Relaxed structures: Pm-3m BaZrO3(110) on R-3m LaSb5O12(10-14)

3 cells of BaZrO3(110) on 1 of LaSb5O12(10-14), with [1-11] along [1-210]; the film is strained by +0.3% and −2.4% in the plane and +0.7% along its normal. The learned potential PET-MAD placed the film on the substrate, for up to three pairs of terminations. DFT then relaxed up to 6 Å on each side of the interface, with the rest of the substrate held and the rest of the film rigid, and the same atoms of each slab alone.

The interface (21 Ba, 6 La, 135 O, 30 Sb and 21 Zr atoms), relaxed in r2SCAN+rVV10:
213
Lattice="7.285 0 0 0 10.0328 0 0 0 56" pbc="T T F"
O 6.77 6.853 6.852
Sb 1.395 6.345 7.136
O 0.045 0.133 7.754
Sb 0.007 2.056 7.821
O 6.149 7.578 7.938
O 1.693 7.929 8.187
O 1.347 5.138 8.725
O 1.456 2.24 9.127
O 5.78 2.18 9.084
O 5.606 5.07 9.123
Sb 0.101 8.704 9.051
La 3.761 3.837 9.332
O 3.626 1.197 10.086
Sb 7.187 5.265 10.231
O 5.926 9.453 10.223
O 0.037 7.252 10.437
O 1.364 9.505 10.36
Sb 5.441 1.246 10.821
Sb 1.82 1.316 10.861
O 3.579 5.37 11.226
Sb 3.642 7.369 11.227
O 4.994 3.119 11.411
O 2.269 3.16 11.412
O 7.256 1.448 11.573
La 0.008 8.916 12.539
O 5.054 0.375 12.558
O 2.187 0.461 12.616
Sb 3.637 3.921 12.609
O 5.095 7.429 12.559
O 2.218 7.477 12.586
O 0 6.421 13.558
O 2.272 4.724 13.762
O 5.013 4.724 13.762
Sb 3.642 0.519 13.966
O 3.642 2.501 13.964
Sb 1.821 6.568 14.307
Sb 5.464 6.568 14.307
O 0 0.602 14.65
Sb 0 2.583 14.649
O 1.371 8.411 14.852
O 5.914 8.411 14.852
O 3.642 6.715 15.056
O 1.438 2.691 16.008
O 5.847 2.691 16.008
La 3.642 4.196 16.026
O 1.438 5.702 16.045
O 5.847 5.702 16.045
Sb 0 9.213 16.026
O 3.642 1.678 16.997
O 1.371 10.014 17.2
O 5.914 10.014 17.2
Sb 0 5.809 17.404
O 0 7.791 17.403
Sb 1.821 1.825 17.745
Sb 5.464 1.825 17.745
O 3.642 5.891 18.088
Sb 3.642 7.873 18.087
O 2.272 3.668 18.291
O 5.013 3.668 18.291
O 0 1.972 18.494
O 2.204 7.98 19.446
O 5.081 7.98 19.446
O 2.204 0.959 19.483
O 5.081 0.959 19.483
Sb 3.642 4.47 19.464
La 0 9.486 19.464
O 0 6.968 20.435
O 2.272 5.271 20.639
O 5.013 5.271 20.639
Sb 3.642 1.066 20.842
O 3.642 3.048 20.841
Sb 1.821 7.114 21.184
Sb 5.464 7.114 21.184
O 0 1.149 21.526
Sb 0 3.13 21.525
O 1.371 8.958 21.729
O 5.914 8.958 21.729
O 3.642 7.261 21.932
O 1.422 3.326 22.938
O 5.839 3.317 22.876
La 3.651 4.69 22.891
O 1.446 6.229 22.919
O 5.799 6.219 22.933
Sb 7.274 9.757 22.907
O 3.628 2.255 23.857
O 1.382 0.534 24.008
O 5.891 0.588 23.966
Sb 7.262 6.354 24.237
O 7.2 8.318 24.257
Sb 1.814 2.357 24.625
Sb 5.488 2.395 24.59
O 0.015 2.535 25.335
O 4.889 4.129 25.292
O 2.286 4.048 25.561
Sb 2.91 7.926 25.564
O 2.143 1.304 26.283
O 5.232 1.48 26.293
La 7.266 0.073 26.437
O 4.248 9.148 26.419
O 3.703 6.341 26.466
O 1.448 8.351 26.723
Sb 3.666 4.4 26.969
Sb 3.706 0.797 27.247
Sb 5.969 6.751 27.43
O 5.339 4.91 27.861
O 3.852 2.595 28.038
O 7.076 0.896 28.613
O 2.597 4.74 28.565
O 2.848 10.029 28.732
O 0.027 6.418 28.829
O 5.056 7.787 28.831
Zr 1.328 5.445 30.027
Zr 6.282 1.977 30.133
O 0.131 3.712 30.181
Ba 0.175 8.741 30.193
Zr 3.804 8.749 30.177
Ba 2.492 2.153 30.289
O 2.491 7.164 30.311
O 4.974 0.42 30.405
Ba 4.96 5.423 30.381
O 4.923 2.955 31.526
O 0.135 1.269 31.612
O 2.54 4.605 31.632
O 2.512 9.626 31.622
O 0.104 6.214 31.667
O 4.952 7.942 31.699
Ba 4.986 0.399 33.13
Zr 3.765 3.747 33.137
Ba 0.14 3.775 33.103
Ba 2.541 7.07 33.109
Zr 6.212 7.089 33.15
O 0.114 8.78 33.126
Zr 1.358 0.388 33.161
O 2.542 2.083 33.151
O 4.977 5.415 33.184
O 0.126 1.238 34.627
O 4.98 2.913 34.63
O 2.554 4.583 34.627
O 0.123 6.258 34.63
O 4.982 7.927 34.627
O 2.552 9.602 34.63
O 4.983 0.402 36.121
Ba 2.553 2.075 36.122
Zr 6.196 2.075 36.121
O 0.126 3.746 36.121
Zr 1.339 5.419 36.121
Ba 4.982 5.42 36.122
O 2.555 7.09 36.121
Ba 0.125 8.764 36.122
Zr 3.768 8.763 36.121
O 0.123 1.241 37.618
O 4.982 2.911 37.615
O 2.552 4.585 37.618
O 0.126 6.255 37.615
O 4.98 7.93 37.618
O 2.554 9.599 37.615
Zr 1.339 0.403 39.109
Ba 4.982 0.403 39.109
O 2.555 2.074 39.108
Ba 0.125 3.748 39.109
Zr 3.768 3.747 39.109
O 4.983 5.418 39.108
Ba 2.553 7.092 39.109
Zr 6.196 7.091 39.109
O 0.126 8.762 39.108
O 0.126 1.238 40.602
O 4.98 2.913 40.606
O 2.554 4.583 40.602
O 0.123 6.258 40.606
O 4.982 7.927 40.602
O 2.552 9.602 40.606
O 4.983 0.402 42.096
Ba 2.553 2.075 42.097
Zr 6.196 2.075 42.096
O 0.126 3.746 42.096
Zr 1.339 5.419 42.096
Ba 4.982 5.42 42.097
O 2.555 7.09 42.096
Ba 0.125 8.764 42.097
Zr 3.768 8.763 42.096
O 0.123 1.241 43.593
O 4.982 2.911 43.59
O 2.552 4.585 43.593
O 0.126 6.255 43.59
O 4.98 7.93 43.593
O 2.554 9.599 43.59
Zr 1.309 0.425 45.098
Ba 4.971 0.399 45.051
O 2.576 2.062 45.098
Ba 0.114 3.743 45.051
Zr 3.737 3.769 45.098
O 5.005 5.406 45.098
Ba 2.543 7.088 45.051
Zr 6.166 7.113 45.098
O 0.148 8.75 45.098
O 5.12 2.815 46.419
O 0.263 6.159 46.419
O 2.692 9.504 46.419
O 0.224 1.193 46.684
O 2.652 4.537 46.684
O 5.081 7.881 46.684
Ba 2.511 2.128 48.113
Zr 6.004 2.201 48.069
Zr 1.147 5.545 48.069
Ba 4.939 5.473 48.113
Ba 0.082 8.817 48.113
Zr 3.576 8.889 48.069
O 5.138 0.292 48.238
O 0.281 3.636 48.238
O 2.709 6.98 48.238
O 4.699 3.127 49.132
O 7.127 6.471 49.132
O 2.271 9.815 49.132

The slab of R-3m LaSb5O12(10-14) alone (6 La, 72 O and 30 Sb atoms), relaxed in r2SCAN+rVV10:
108
Lattice="7.285 0 0 0 10.0328 0 0 0 34.56" pbc="T T F"
O 6.77 6.853 6.635
Sb 1.395 6.345 6.918
O 0.045 0.133 7.536
Sb 0.007 2.056 7.603
O 6.149 7.578 7.72
O 1.693 7.929 7.969
O 1.347 5.138 8.507
Sb 0.101 8.704 8.833
O 1.456 2.24 8.909
O 5.78 2.18 8.866
O 5.606 5.07 8.905
La 3.761 3.837 9.114
O 3.626 1.197 9.869
Sb 7.187 5.265 10.013
O 5.926 9.453 10.005
O 1.364 9.505 10.142
O 0.037 7.252 10.219
Sb 5.441 1.246 10.604
Sb 1.82 1.316 10.643
O 3.579 5.37 11.008
Sb 3.642 7.369 11.009
O 4.994 3.119 11.193
O 2.269 3.16 11.194
O 7.256 1.448 11.355
O 5.054 0.375 12.34
O 5.095 7.429 12.341
La 0.008 8.916 12.321
O 2.187 0.461 12.398
Sb 3.637 3.921 12.391
O 2.218 7.477 12.368
O 0 6.421 13.341
O 2.272 4.724 13.544
O 5.013 4.724 13.544
Sb 3.642 0.519 13.748
O 3.642 2.501 13.746
Sb 1.821 6.568 14.089
Sb 5.464 6.568 14.089
O 0 0.602 14.432
Sb 0 2.583 14.431
O 1.371 8.411 14.634
O 5.914 8.411 14.634
O 3.642 6.715 14.838
O 1.438 2.691 15.79
O 5.847 2.691 15.79
La 3.642 4.196 15.808
O 1.438 5.702 15.827
O 5.847 5.702 15.827
Sb 0 9.213 15.808
O 3.642 1.678 16.779
O 1.371 10.014 16.982
O 5.914 10.014 16.982
Sb 0 5.809 17.186
O 0 7.791 17.185
Sb 1.821 1.825 17.527
Sb 5.464 1.825 17.527
O 3.642 5.891 17.87
Sb 3.642 7.873 17.869
O 2.272 3.668 18.073
O 5.013 3.668 18.073
O 0 1.972 18.276
Sb 3.642 4.47 19.247
O 2.204 7.98 19.228
O 5.081 7.98 19.228
La 0 9.486 19.247
O 2.204 0.959 19.265
O 5.081 0.959 19.265
O 0 6.968 20.217
O 2.272 5.271 20.421
O 5.013 5.271 20.421
Sb 3.642 1.066 20.624
O 3.642 3.048 20.623
Sb 1.821 7.114 20.966
Sb 5.464 7.114 20.966
O 0 1.149 21.308
Sb 0 3.13 21.307
O 1.371 8.958 21.511
O 5.914 8.958 21.511
O 3.642 7.261 21.714
O 1.442 3.205 22.686
O 5.867 3.231 22.709
La 3.632 4.675 22.674
O 1.407 6.214 22.669
O 5.843 6.271 22.704
Sb 0.011 9.794 22.688
O 1.413 0.568 23.837
O 3.662 2.282 23.773
O 5.965 0.572 23.866
Sb 7.277 6.35 24.029
O 0.174 8.334 24.036
Sb 3.33 8.394 24.261
Sb 1.813 2.394 24.496
Sb 5.497 2.384 24.509
O 3.546 6.401 24.539
O 2.23 4.283 24.947
O 5.095 4.303 24.982
O 0.011 2.52 25.235
O 4.991 8.6 25.323
Sb 3.673 5.127 26.035
O 2.473 8.499 26.041
La 0.11 9.812 26.106
O 2.195 1.513 26.238
O 5.071 1.532 26.255
Sb 4.329 8.427 27.146
O 4.153 6.506 27.344
O 3.53 3.87 27.417
Sb 3.619 1.811 27.627
O 6.174 8.736 27.611
O 3.557 9.777 28.194

The strained slab of Pm-3m BaZrO3(110) alone (21 Ba, 63 O and 21 Zr atoms), relaxed in r2SCAN+rVV10:
105
Lattice="7.285 0 0 0 10.0328 0 0 0 33.6" pbc="T T F"
O 4.702 3.119 6.784
O 7.131 6.463 6.783
O 2.274 9.807 6.784
O 5.132 0.29 7.676
O 0.274 3.635 7.677
O 2.703 6.979 7.677
Ba 2.507 2.127 7.778
Zr 6.005 2.196 7.85
Zr 1.149 5.541 7.849
Ba 4.936 5.471 7.779
Ba 0.079 8.815 7.78
Zr 3.577 8.885 7.849
O 0.213 1.189 9.222
O 2.641 4.533 9.222
O 5.069 7.878 9.222
O 5.113 2.812 9.498
O 0.257 6.158 9.498
O 2.685 9.502 9.498
Zr 1.301 0.425 10.809
O 2.565 2.063 10.815
Zr 3.729 3.769 10.809
O 4.994 5.407 10.814
Zr 6.157 7.114 10.809
O 0.137 8.752 10.815
Ba 4.96 0.402 10.862
Ba 0.104 3.746 10.861
Ba 2.532 7.09 10.861
O 0.114 1.239 12.317
O 4.968 2.914 12.321
O 2.542 4.583 12.317
O 0.111 6.258 12.321
O 4.971 7.927 12.317
O 2.54 9.602 12.321
O 4.971 0.402 13.811
Ba 2.541 2.076 13.812
Zr 6.184 2.075 13.812
O 0.114 3.746 13.811
Zr 1.328 5.419 13.812
Ba 4.97 5.42 13.812
O 2.543 7.091 13.811
Ba 0.113 8.764 13.812
Zr 3.756 8.764 13.812
O 0.111 1.242 15.308
O 4.971 2.911 15.305
O 2.54 4.586 15.308
O 0.114 6.255 15.305
O 4.968 7.93 15.308
O 2.542 9.6 15.305
Zr 1.328 0.403 16.799
Ba 4.97 0.404 16.799
O 2.543 2.074 16.799
Ba 0.113 3.748 16.799
Zr 3.756 3.747 16.799
O 4.971 5.418 16.799
Ba 2.541 7.092 16.799
Zr 6.184 7.091 16.799
O 0.114 8.763 16.799
O 0.114 1.239 18.293
O 4.968 2.914 18.296
O 2.542 4.583 18.293
O 0.111 6.258 18.296
O 4.971 7.927 18.293
O 2.54 9.602 18.296
O 4.971 0.402 19.786
Ba 2.541 2.076 19.787
Zr 6.184 2.075 19.787
O 0.114 3.746 19.786
Zr 1.328 5.419 19.787
Ba 4.97 5.42 19.787
O 2.543 7.091 19.786
Ba 0.113 8.764 19.787
Zr 3.756 8.764 19.787
O 0.111 1.242 21.284
O 4.971 2.911 21.28
O 2.54 4.586 21.284
O 0.114 6.255 21.28
O 4.968 7.93 21.284
O 2.542 9.6 21.28
Ba 4.959 0.4 22.741
Ba 0.103 3.744 22.741
Ba 2.531 7.088 22.741
Zr 1.297 0.425 22.789
O 2.565 2.062 22.788
Zr 3.725 3.769 22.789
O 4.993 5.406 22.788
Zr 6.154 7.114 22.789
O 0.136 8.75 22.788
O 5.108 2.816 24.109
O 0.251 6.16 24.109
O 2.68 9.504 24.109
O 0.212 1.193 24.374
O 2.641 4.537 24.374
O 5.069 7.882 24.374
Ba 2.499 2.129 25.803
Zr 5.992 2.201 25.759
Zr 1.135 5.545 25.759
Ba 4.927 5.473 25.803
Ba 0.07 8.817 25.803
Zr 3.564 8.89 25.759
O 5.126 0.292 25.929
O 0.269 3.637 25.929
O 2.697 6.981 25.929
O 4.687 3.127 26.822
O 7.116 6.471 26.822
O 2.259 9.816 26.822
